Relaxed crystal structures

Ti2W2AlC3 (P63/mmc), relaxed in r2SCAN:
{"group": "P6_3/mmc", "cell": {"a": 3.005, "c": 23.713}, "sites": [["W", "4e", 0, 0, 0.1583], ["Ti", "4f", "1/3", "2/3", 0.0532], ["Al", "2c", "1/3", "2/3", 0.25], ["C", "2a", 0, 0, 0], ["C", "4f", "1/3", "2/3", 0.6072]]}

Hf2W2AlC3 (P63/mmc), relaxed in r2SCAN:
{"group": "P6_3/mmc", "cell": {"a": 3.135, "c": 24.056}, "sites": [["W", "4e", 0, 0, 0.163], ["Hf", "4f", "1/3", "2/3", 0.0568], ["Al", "2c", "1/3", "2/3", 0.25], ["C", "2a", 0, 0, 0], ["C", "4f", "1/3", "2/3", 0.6146]]}

Ti2Cr2AlC3 (P63/mmc), relaxed in r2SCAN:
{"group": "P6_3/mmc", "cell": {"a": 2.987, "c": 22.781}, "sites": [["Cr", "4e", 0, 0, 0.1567], ["Ti", "4f", "1/3", "2/3", 0.0544], ["Al", "2c", "1/3", "2/3", 0.25], ["C", "2a", 0, 0, 0], ["C", "4f", "1/3", "2/3", 0.6135]]}

Ti2W2AlC3 (P63/mmc), relaxed in PBEsol:
{"group": "P6_3/mmc", "cell": {"a": 2.983, "c": 23.695}, "sites": [["W", "4e", 0, 0, 0.1577], ["Ti", "4f", "1/3", "2/3", 0.553], ["Al", "2c", "1/3", "2/3", 0.25], ["C", "2a", 0, 0, 0], ["C", "4f", "1/3", "2/3", 0.1064]]}

W4AlC3 (P63/mmc), relaxed in r2SCAN:
{"group": "P6_3/mmc", "cell": {"a": 2.914, "c": 25.514}, "sites": [["W", "4f", "1/3", "2/3", 0.6635], ["W", "4f", "1/3", "2/3", 0.5538], ["Al", "2c", "1/3", "2/3", 0.25], ["C", "2a", 0, 0, 0], ["C", "4e", 0, 0, 0.1101]]}

WC (P63/mmc), relaxed in r2SCAN:
{"group": "P6_3/mmc", "cell": {"a": 2.928, "c": 5.507}, "sites": [["W", "2c", "1/3", "2/3", 0.25], ["C", "2a", 0, 0, 0]]}

V2W2AlC3 (P63/mmc), relaxed in r2SCAN:
{"group": "P6_3/mmc", "cell": {"a": 2.954, "c": 23.487}, "sites": [["W", "4e", 0, 0, 0.1541], ["V", "4f", "1/3", "2/3", 0.552], ["Al", "2c", "1/3", "2/3", 0.25], ["C", "2a", 0, 0, 0], ["C", "4f", "1/3", "2/3", 0.1025]]}

Ti2W2AlC3 (P63/mmc), relaxed in r2SCAN:
{"group": "P6_3/mmc", "cell": {"a": 2.984, "c": 24.484}, "sites": [["W", "4f", "1/3", "2/3", 0.0928], ["Ti", "4e", 0, 0, 0.1946], ["Al", "2a", 0, 0, 0], ["C", "2c", "1/3", "2/3", 0.25], ["C", "4f", "1/3", "2/3", 0.6429]]}

Ti2W2AlC3 (P-6m2), relaxed in r2SCAN:
{"group": "P-6m2", "cell": {"a": 3, "c": 12.012}, "sites": [["Al", "1a", 0, 0, 0], ["W", "2h", "1/3", "2/3", 0.1813], ["C", "2i", "2/3", "1/3", 0.2831], ["Ti", "2g", 0, 0, 0.3873], ["C", "1d", "1/3", "2/3", 0.5]]}

Ti2Re2AlC3 (P63/mmc), relaxed in r2SCAN:
{"group": "P6_3/mmc", "cell": {"a": 2.978, "c": 23.599}, "sites": [["Re", "4e", 0, 0, 0.1579], ["Ti", "4f", "1/3", "2/3", 0.5538], ["Al", "2c", "1/3", "2/3", 0.25], ["C", "2a", 0, 0, 0], ["C", "4f", "1/3", "2/3", 0.1085]]}

Ti2W2AlC3 (R-3m), relaxed in r2SCAN:
{"group": "R-3m", "cell": {"a": 3.001, "c": 71.32}, "sites": [["Ti", "3a", 0, 0, 0], ["Ti", "3b", 0, 0, 0.5], ["Ti", "6c", 0, 0, 0.1313], ["W", "6c", 0, 0, 0.2982], ["W", "6c", 0, 0, 0.2371], ["Al", "6c", 0, 0, 0.0657], ["C", "6c", 0, 0, 0.3513], ["C", "6c", 0, 0, 0.4466], ["C", "6c", 0, 0, 0.1844]]}

Ti2W2AlC3 (P-6m2), relaxed in r2SCAN:
{"group": "P-6m2", "cell": {"a": 2.993, "c": 23.881}, "sites": [["W", "1a", 0, 0, 0], ["C", "2h", "1/3", "2/3", 0.0544], ["Ti", "2i", "2/3", "1/3", 0.1076], ["C", "2g", 0, 0, 0.1606], ["Ti", "2h", "1/3", "2/3", 0.2139], ["C", "2i", "2/3", "1/3", 0.2673], ["W", "2g", 0, 0, 0.3185], ["Al", "2h", "1/3", "2/3", 0.4104], ["W", "1b", 0, 0, 0.5]]}
